Relaxed crystal structures

AlSiP (Pnma), relaxed in LAK:
{"group": "Pnma", "cell": {"a": 11.731, "b": 3.873, "c": 5.518}, "sites": [["Si", "4c", 0.0014, 0.25, 0.1244], ["Al", "4c", 0.1649, 0.25, 0.4091], ["P", "4c", 0.3334, 0.25, 0.1642]]}

LiSiP (Cmcm), relaxed in LAK:
{"group": "Cmcm", "cell": {"a": 3.57, "b": 14.458, "c": 4.208}, "sites": [["Li", "4c", 0, 0.2239, 0.25], ["Si", "4c", 0, 0.4556, 0.25], ["P", "4c", 0, 0.8602, 0.25]]}

CaSiP (Pnma), relaxed in LAK:
{"group": "Pnma", "cell": {"a": 16.368, "b": 4.021, "c": 4.26}, "sites": [["Si", "4c", 0.0302, 0.25, 0.0839], ["P", "4c", 0.1606, 0.25, 1.166], ["Ca", "4c", 0.8396, 0.25, 0.3364]]}
